Relaxed structures from a DFT study of Al(CH3CH(CH2)CH3)2(dmap) adsorbed on Al/Ni-terminated NiAl(110)

They can include metastable forms and reference structures, such as a clean host or a free molecule. Learned potentials proposed many of the starting structures, and made any amorphous part.

A slab (Al57C13H30NNi56O), relaxed in rev-vdW-DF2 with the first 56 atoms held:
158
Lattice="14.112 0 0 -4.704 11.6418 0 0 0 25" pbc="T T F"
Ni 0 0 6
Ni 7.056 0 6
Al 4.704 0.832 6
Al 11.76 0.832 6
Ni 2.352 1.663 6
Ni 9.408 1.663 6
Al 0 2.495 6
Al 7.056 2.495 6
Ni 4.704 3.326 6
Ni 11.76 3.326 6
Al 2.352 4.158 6
Al 9.408 4.158 6
Ni 0 4.989 6
Ni 7.056 4.989 6
Al -2.352 5.821 6
Al 4.704 5.821 6
Ni 2.352 6.652 6
Ni 9.408 6.652 6
Al 0 7.484 6
Al 7.056 7.484 6
Ni -2.352 8.316 6
Ni 4.704 8.316 6
Al 2.352 9.147 6
Al 9.408 9.147 6
Ni 0 9.979 6
Ni 7.056 9.979 6
Al -2.352 10.81 6
Al 4.704 10.81 6
Ni 3.528 0 8.037
Ni 10.584 0 8.037
Al 1.176 0.832 8.037
Al 8.232 0.832 8.037
Ni 5.88 1.663 8.037
Ni 12.936 1.663 8.037
Al 3.528 2.495 8.037
Al 10.584 2.495 8.037
Ni 1.176 3.326 8.037
Ni 8.232 3.326 8.037
Al -1.176 4.158 8.037
Al 5.88 4.158 8.037
Ni 3.528 4.989 8.037
Ni 10.584 4.989 8.037
Al 1.176 5.821 8.037
Al 8.232 5.821 8.037
Ni -1.176 6.652 8.037
Ni 5.88 6.652 8.037
Al 3.528 7.484 8.037
Al 10.584 7.484 8.037
Ni 1.176 8.316 8.037
Ni 8.232 8.316 8.037
Al -1.176 9.147 8.037
Al 5.88 9.147 8.037
Ni -3.528 9.979 8.037
Ni 3.528 9.979 8.037
Al 1.176 10.81 8.037
Al 8.232 10.81 8.037
Ni 2.349 1.663 10.036
Ni 4.705 3.33 10.028
Ni 11.765 3.322 10.025
Ni 7.06 4.993 10.038
Ni 2.339 6.663 10.037
Ni 9.403 6.651 10.039
Ni -2.358 8.306 10.042
Ni 4.709 8.319 10.033
Ni 7.058 9.977 10.041
Ni 9.408 11.638 10.046
Ni 7.064 0.003 10.127
Al 4.708 0.833 10.072
Al 11.761 0.83 10.068
Ni 9.392 1.652 10.056
Al 0.002 2.492 10.074
Al 7.063 2.496 10.06
Al 2.352 4.157 10.071
Al 9.413 4.158 10.057
Ni -0.004 4.987 10.051
Al 4.703 5.823 10.069
Al 11.755 5.815 10.072
Al -0.016 7.477 10.06
Al 7.056 7.485 10.074
Al 9.406 9.146 10.074
Al 2.358 9.157 10.081
Ni 0.024 9.984 10.08
Al -2.356 10.802 10.056
Al 4.712 10.819 10.052
Ni 3.501 0.002 11.959
Ni 12.939 1.649 11.995
Ni 5.918 1.676 11.974
Ni 1.182 3.328 11.999
Ni 8.236 3.329 11.971
Ni 3.535 4.987 11.989
Ni 10.572 4.985 11.993
Ni -1.195 6.628 12.009
Ni 5.87 6.655 11.996
Ni 1.174 8.278 12.001
Ni 8.227 8.314 11.999
Ni -3.523 9.976 11.998
Ni 3.587 10.027 11.97
Ni 5.86 11.634 11.985
Al 10.597 2.499 12.134
Al 1.176 0.832 12.198
Al 3.545 2.489 12.189
Al -1.184 4.132 12.181
Al 5.88 4.158 12.179
Al 1.189 5.814 12.17
Al 8.226 5.823 12.191
Al 3.521 7.499 12.166
Al 10.566 7.482 12.181
Al -1.178 9.141 12.151
Al 5.887 9.147 12.202
Al 8.228 10.806 12.193
Al 1.166 10.805 12.335
Al 8.262 0.868 12.549
H -1.174 6.697 14.16
O 1.207 10.579 14.193
H 5.81 0.959 14.477
Al 1.25 8.693 14.48
H 8.628 3.164 14.666
H 3.228 7.129 14.738
H 10.412 1.552 14.846
N 8.342 1.071 14.851
H 5.343 11.453 14.946
H 6.949 2.674 14.972
C 6.023 0.062 15.096
H 3.806 8.74 15.09
C 7.995 2.461 15.227
H -1.194 9.001 15.226
C 9.734 0.808 15.286
H 0.862 5.758 15.26
C -1.045 6.843 15.27
C 2.971 8.044 15.316
H -0.56 4.729 15.54
H 10.994 7.487 15.49
C -0.435 8.232 15.474
C 7.461 0.137 15.611
H 11.223 5.726 15.643
H 3.203 10.777 15.554
C -0.127 5.721 15.749
H -0.731 11.548 15.737
C -2.442 6.707 15.877
C 0.268 11.624 16.189
H 8.15 2.605 16.312
H 9.803 0.869 16.388
H 4.345 5.942 16.49
H -0.221 8.367 16.556
H 7.481 0.449 16.673
H 5.008 0.89 16.809
H 0.038 5.793 16.838
C 3.02 7.651 16.805
H 0.42 10.753 16.844
H 5.187 7.45 16.908
H -2.4 6.815 16.974
H 2.152 7 17.02
C 4.288 6.846 17.117
H 2.003 9.439 17.557
H 3.783 9.541 17.572
C 2.926 8.864 17.73
H 4.324 6.535 18.174
H 2.935 8.561 18.789

A slab (Al57C13H30NNi56O), relaxed in rev-vdW-DF2 with the first 56 atoms held:
158
Lattice="14.112 0 0 -4.704 11.6418 0 0 0 25" pbc="T T F"
Ni 0 0 6
Ni 7.056 0 6
Al 4.704 0.832 6
Al 11.76 0.832 6
Ni 2.352 1.663 6
Ni 9.408 1.663 6
Al 0 2.495 6
Al 7.056 2.495 6
Ni 4.704 3.326 6
Ni 11.76 3.326 6
Al 2.352 4.158 6
Al 9.408 4.158 6
Ni 0 4.989 6
Ni 7.056 4.989 6
Al -2.352 5.821 6
Al 4.704 5.821 6
Ni 2.352 6.652 6
Ni 9.408 6.652 6
Al 0 7.484 6
Al 7.056 7.484 6
Ni -2.352 8.316 6
Ni 4.704 8.316 6
Al 2.352 9.147 6
Al 9.408 9.147 6
Ni 0 9.979 6
Ni 7.056 9.979 6
Al -2.352 10.81 6
Al 4.704 10.81 6
Ni 3.528 0 8.037
Ni 10.584 0 8.037
Al 1.176 0.832 8.037
Al 8.232 0.832 8.037
Ni 5.88 1.663 8.037
Ni 12.936 1.663 8.037
Al 3.528 2.495 8.037
Al 10.584 2.495 8.037
Ni 1.176 3.326 8.037
Ni 8.232 3.326 8.037
Al -1.176 4.158 8.037
Al 5.88 4.158 8.037
Ni 3.528 4.989 8.037
Ni 10.584 4.989 8.037
Al 1.176 5.821 8.037
Al 8.232 5.821 8.037
Ni -1.176 6.652 8.037
Ni 5.88 6.652 8.037
Al 3.528 7.484 8.037
Al 10.584 7.484 8.037
Ni 1.176 8.316 8.037
Ni 8.232 8.316 8.037
Al -1.176 9.147 8.037
Al 5.88 9.147 8.037
Ni -3.528 9.979 8.037
Ni 3.528 9.979 8.037
Al 1.176 10.81 8.037
Al 8.232 10.81 8.037
Ni 0.006 0.01 10.034
Ni 2.352 1.662 10.044
Ni 9.406 1.658 10.041
Ni 4.697 3.314 10.035
Ni 0 4.992 10.047
Al 4.685 5.804 10.035
Ni 2.345 6.649 10.036
Ni -2.336 8.313 10.041
Al 9.428 9.164 10.03
Ni 0.007 9.977 10.043
Ni 7.044 9.979 10.043
Ni 2.357 11.636 10.046
Al 4.705 0.825 10.073
Al 11.758 0.835 10.076
Al -0.001 2.499 10.071
Al 7.05 2.486 10.066
Ni 11.75 3.342 10.058
Al 2.346 4.153 10.073
Al 9.409 4.157 10.085
Ni 7.067 4.992 10.078
Al -2.353 5.821 10.075
Ni 9.394 6.645 10.067
Al 0.008 7.486 10.065
Al 7.05 7.49 10.083
Ni 4.713 8.319 10.051
Al 2.358 9.146 10.079
Al -2.343 10.813 10.073
Al 4.706 10.804 10.069
Ni 5.816 6.62 11.935
Ni 8.274 8.378 11.918
Ni 3.536 -0.001 12.002
Ni 5.881 1.642 12
Ni 12.942 1.669 11.994
Ni 1.174 3.322 12.002
Ni 8.218 3.298 11.982
Ni 3.528 4.985 11.988
Ni -1.145 6.66 11.986
Ni 1.171 8.312 12
Ni -3.524 9.973 11.985
Ni 3.578 9.97 12.004
Ni 5.868 11.603 11.993
Ni 10.582 4.992 12.059
Al 10.603 7.485 12.135
Al 1.179 0.827 12.201
Al 8.237 0.817 12.206
Al 3.526 2.49 12.199
Al 10.583 2.487 12.189
Al 5.859 4.124 12.162
Al -1.179 4.159 12.192
Al 1.185 5.815 12.207
Al 3.509 7.481 12.153
Al -1.167 9.155 12.196
Al 1.195 10.796 12.197
Al 8.242 10.828 12.153
Al 8.217 5.836 12.29
Al 5.921 9.097 12.503
H 6.262 6.43 14.136
O 8.262 6.021 14.16
Al 10.054 5.493 14.54
H 11.209 2.421 14.743
H -1.968 6.893 14.741
H 8.16 8.409 14.665
N 6.118 8.899 14.743
H 10.799 8.014 14.821
C 7.103 6.529 14.864
H 7.362 10.614 14.915
H 5.611 10.951 14.912
H 4.586 7.433 14.957
H 4.039 9.126 15.026
H -1.413 4.38 15.227
C 11.156 7.041 15.223
C 7.262 8.028 15.178
C 4.84 8.435 15.328
C 6.384 10.258 15.271
H 9.046 3.345 15.507
C 11.156 2.907 15.744
C 9.982 3.893 15.731
H 6.645 4.609 15.736
H -0.775 2.875 15.924
C 12.503 3.594 15.977
C 6.8 5.648 16.062
H 7.402 8.18 16.265
H 4.909 8.414 16.431
H 6.388 10.241 16.375
H -0.656 7.843 16.54
H 10.004 1.252 16.585
H 5.89 5.993 16.574
H -1.827 9.178 16.61
H 11.776 1.06 16.749
C -2.735 7.202 16.739
C 10.948 1.788 16.77
H 9.857 4.299 16.759
H 7.626 5.662 16.789
H -1.583 4.071 16.971
C -1.588 8.182 17.018
H 9.773 8.634 17.061
H -2.447 6.221 17.158
H 9.285 6.939 17.319
C 10.107 7.659 17.456
H 10.898 2.209 17.788
H -1.4 8.292 18.099
H 10.273 7.775 18.538

A slab (Al57C13H30NNi56O), relaxed in rev-vdW-DF2 with the first 56 atoms held:
158
Lattice="14.112 0 0 -4.704 11.6418 0 0 0 25" pbc="T T F"
Ni 0 0 6
Ni 7.056 0 6
Al 4.704 0.832 6
Al 11.76 0.832 6
Ni 2.352 1.663 6
Ni 9.408 1.663 6
Al 0 2.495 6
Al 7.056 2.495 6
Ni 4.704 3.326 6
Ni 11.76 3.326 6
Al 2.352 4.158 6
Al 9.408 4.158 6
Ni 0 4.989 6
Ni 7.056 4.989 6
Al -2.352 5.821 6
Al 4.704 5.821 6
Ni 2.352 6.652 6
Ni 9.408 6.652 6
Al 0 7.484 6
Al 7.056 7.484 6
Ni -2.352 8.316 6
Ni 4.704 8.316 6
Al 2.352 9.147 6
Al 9.408 9.147 6
Ni 0 9.979 6
Ni 7.056 9.979 6
Al -2.352 10.81 6
Al 4.704 10.81 6
Ni 3.528 0 8.037
Ni 10.584 0 8.037
Al 1.176 0.832 8.037
Al 8.232 0.832 8.037
Ni 5.88 1.663 8.037
Ni 12.936 1.663 8.037
Al 3.528 2.495 8.037
Al 10.584 2.495 8.037
Ni 1.176 3.326 8.037
Ni 8.232 3.326 8.037
Al -1.176 4.158 8.037
Al 5.88 4.158 8.037
Ni 3.528 4.989 8.037
Ni 10.584 4.989 8.037
Al 1.176 5.821 8.037
Al 8.232 5.821 8.037
Ni -1.176 6.652 8.037
Ni 5.88 6.652 8.037
Al 3.528 7.484 8.037
Al 10.584 7.484 8.037
Ni 1.176 8.316 8.037
Ni 8.232 8.316 8.037
Al -1.176 9.147 8.037
Al 5.88 9.147 8.037
Ni -3.528 9.979 8.037
Ni 3.528 9.979 8.037
Al 1.176 10.81 8.037
Al 8.232 10.81 8.037
Ni 7.052 0.002 10.046
Ni 9.406 1.661 10.044
Ni 4.705 3.326 10.041
Ni 11.757 3.321 10.031
Ni 0.003 4.989 10.038
Ni 7.057 4.99 10.046
Ni 2.356 6.653 10.039
Ni 9.404 6.652 10.04
Ni -2.355 8.316 10.032
Ni 4.702 8.314 10.045
Ni 0.004 9.985 10.034
Ni 7.053 9.979 10.039
Ni 0.014 0.01 10.059
Al 4.7 0.834 10.075
Al 11.762 0.828 10.072
Ni 2.338 1.653 10.052
Al 0.002 2.489 10.069
Al 7.055 2.495 10.078
Al 2.355 4.154 10.069
Al 9.406 4.157 10.074
Al 4.705 5.819 10.077
Al 11.757 5.82 10.069
Al 0.002 7.487 10.07
Al 7.053 7.485 10.077
Al 2.353 9.148 10.076
Al 9.403 9.15 10.068
Al -2.352 10.816 10.069
Al 4.7 10.808 10.074
Ni 3.491 0.005 11.997
Ni 10.576 0.001 11.993
Ni 5.876 1.661 12.004
Ni 12.961 1.666 11.991
Ni 1.167 3.304 11.986
Ni 8.235 3.329 12.003
Ni 3.523 4.986 12.001
Ni 10.583 4.99 11.997
Ni -1.176 6.651 11.989
Ni 5.879 6.652 12.003
Ni 1.178 8.316 11.999
Ni 8.236 8.321 11.997
Ni -3.523 10.002 11.98
Ni 3.524 9.979 12.004
Al 8.227 0.833 12.194
Al 3.521 2.491 12.162
Al 10.594 2.494 12.184
Al -1.183 4.153 12.161
Al 5.877 4.156 12.198
Al 1.18 5.819 12.166
Al 8.232 5.824 12.199
Al 3.528 7.482 12.2
Al 10.584 7.485 12.171
Al -1.169 9.149 12.16
Al 5.88 9.148 12.2
Al 1.16 10.812 12.193
Al 8.225 10.814 12.172
Al 1.148 0.845 12.636
H -3.247 9.747 14.362
H 3.024 0.014 14.65
O 1.122 0.809 14.59
H 0.508 4.117 14.65
H -1.206 3.77 14.806
H 7.509 11.523 14.974
H 2.995 2.577 15.092
H 9.949 0.85 15.235
H 0.218 6.513 15.311
C -2.597 11.603 15.268
H 11.176 2.127 15.37
C -0.252 3.761 15.374
H -1.532 6.238 15.371
C -3.066 10.164 15.366
C 10.787 1.213 15.85
Al 0.163 1.866 15.794
H -2.291 9.547 15.851
H -4 10.089 15.942
C 11.866 0.14 15.997
C -0.607 6.2 15.97
H 5.724 10.134 15.987
C 2.911 2.837 16.156
H 2.553 3.872 16.232
C -0.387 4.786 16.521
H 3.904 2.751 16.628
C 6.564 10.506 16.596
C 2.386 0.514 16.685
H 7.317 9.704 16.657
C 13.068 0.665 16.817
H 10.39 1.498 16.839
N 1.946 1.926 16.824
H -0.693 6.94 16.784
H 3.46 0.423 16.928
H 11.635 4.37 16.946
H 0.56 4.81 17.098
H 8.946 11.438 17.18
H -2.884 11.572 17.425
C -1.517 4.418 17.487
H 6.189 10.697 17.616
H 12.678 1.151 17.732
H -1.36 3.437 17.96
C 1.819 2.28 18.255
H 1.496 3.324 18.343
H -1.619 5.17 18.285
H 1.07 1.63 18.727
H 2.786 2.158 18.772

A slab (Al57C13H30NNi56O), relaxed in rev-vdW-DF2 with the first 56 atoms held:
158
Lattice="14.112 0 0 -4.704 11.6418 0 0 0 25" pbc="T T F"
Ni 0 0 6
Ni 7.056 0 6
Al 4.704 0.832 6
Al 11.76 0.832 6
Ni 2.352 1.663 6
Ni 9.408 1.663 6
Al 0 2.495 6
Al 7.056 2.495 6
Ni 4.704 3.326 6
Ni 11.76 3.326 6
Al 2.352 4.158 6
Al 9.408 4.158 6
Ni 0 4.989 6
Ni 7.056 4.989 6
Al -2.352 5.821 6
Al 4.704 5.821 6
Ni 2.352 6.652 6
Ni 9.408 6.652 6
Al 0 7.484 6
Al 7.056 7.484 6
Ni -2.352 8.316 6
Ni 4.704 8.316 6
Al 2.352 9.147 6
Al 9.408 9.147 6
Ni 0 9.979 6
Ni 7.056 9.979 6
Al -2.352 10.81 6
Al 4.704 10.81 6
Ni 3.528 0 8.037
Ni 10.584 0 8.037
Al 1.176 0.832 8.037
Al 8.232 0.832 8.037
Ni 5.88 1.663 8.037
Ni 12.936 1.663 8.037
Al 3.528 2.495 8.037
Al 10.584 2.495 8.037
Ni 1.176 3.326 8.037
Ni 8.232 3.326 8.037
Al -1.176 4.158 8.037
Al 5.88 4.158 8.037
Ni 3.528 4.989 8.037
Ni 10.584 4.989 8.037
Al 1.176 5.821 8.037
Al 8.232 5.821 8.037
Ni -1.176 6.652 8.037
Ni 5.88 6.652 8.037
Al 3.528 7.484 8.037
Al 10.584 7.484 8.037
Ni 1.176 8.316 8.037
Ni 8.232 8.316 8.037
Al -1.176 9.147 8.037
Al 5.88 9.147 8.037
Ni -3.528 9.979 8.037
Ni 3.528 9.979 8.037
Al 1.176 10.81 8.037
Al 8.232 10.81 8.037
Ni 0.006 0.004 10.037
Al 11.778 0.848 10.036
Ni 2.351 1.661 10.046
Ni 11.766 3.338 10.036
Ni -0.001 4.991 10.044
Ni 7.058 4.994 10.041
Ni 2.345 6.643 10.034
Ni 9.403 6.659 10.046
Ni -2.36 8.317 10.043
Ni 4.716 8.316 10.043
Al 2.332 9.131 10.03
Ni -0.016 9.981 10.04
Ni 7.07 0.008 10.067
Al 4.704 0.831 10.074
Ni 9.397 1.66 10.077
Al 0.006 2.499 10.073
Al 7.054 2.495 10.085
Ni 4.714 3.31 10.058
Al 2.353 4.154 10.071
Al 9.413 4.166 10.066
Al -2.354 5.827 10.073
Al 4.705 5.818 10.075
Al -0.01 7.481 10.072
Al 7.053 7.491 10.069
Al 9.401 9.148 10.079
Ni 7.047 9.975 10.051
Al -2.361 10.808 10.065
Al 4.71 10.805 10.083
Ni 10.645 0.032 11.936
Ni 3.486 9.918 11.918
Ni 12.935 1.668 11.988
Ni 1.178 3.331 12.002
Ni 8.245 3.354 11.982
Ni 3.522 4.984 11.994
Ni 10.582 5.01 12
Ni -1.184 6.653 12.002
Ni 5.892 6.692 11.993
Ni 1.171 8.321 11.985
Ni 8.181 8.324 12.004
Ni -3.525 9.983 12
Ni -1.208 11.635 11.986
Ni 5.879 1.659 12.056
Al 1.157 10.809 12.132
Al 1.166 0.838 12.206
Al 3.53 2.494 12.191
Al 10.604 2.527 12.164
Al -1.175 4.163 12.199
Al 5.881 4.165 12.188
Al 1.173 5.826 12.201
Al 8.226 5.835 12.206
Al 3.517 7.467 12.153
Al 10.564 7.498 12.197
Al -1.186 9.139 12.195
Al 8.249 10.814 12.155
Al 8.245 0.817 12.294
Al 5.839 9.199 12.506
H 10.189 0.23 14.157
O 8.187 0.627 14.164
Al 6.391 1.146 14.536
H 5.203 4.202 14.728
N 5.636 9.397 14.746
H 3.592 9.877 14.658
H -0.405 11.397 14.729
H 0.931 10.264 14.81
C 9.343 0.12 14.875
H 6.156 7.347 14.914
H 4.403 7.673 14.914
H 7.716 9.183 15.034
H 7.159 10.872 14.964
H 3.73 2.233 15.222
C 4.485 10.259 15.179
C 0.581 11.24 15.213
C 5.377 8.035 15.272
C 6.91 9.868 15.334
H 7.375 3.304 15.504
C 6.443 2.748 15.726
C 5.26 3.723 15.732
H 9.775 2.035 15.772
H 3.079 3.737 15.911
C 3.918 3.026 15.968
C 9.624 0.992 16.086
H 4.339 10.099 16.264
H 5.372 8.051 16.376
H 6.838 9.889 16.437
H -1.742 10.5 16.527
H 10.531 0.649 16.606
H 6.397 5.391 16.566
H -0.611 9.129 16.586
H 4.623 5.572 16.721
C 0.355 11.077 16.729
H 8.789 0.965 16.802
H 6.568 2.345 16.755
C 5.456 4.85 16.751
H 3.897 2.553 16.964
H 1.92 9.599 17.036
C -0.82 10.13 17.002
H 4.799 0.421 17.155
H 2.453 11.278 17.312
C 1.613 10.579 17.441
H 5.504 4.437 17.772
H -1.01 10.017 18.082
H 1.444 10.458 18.522
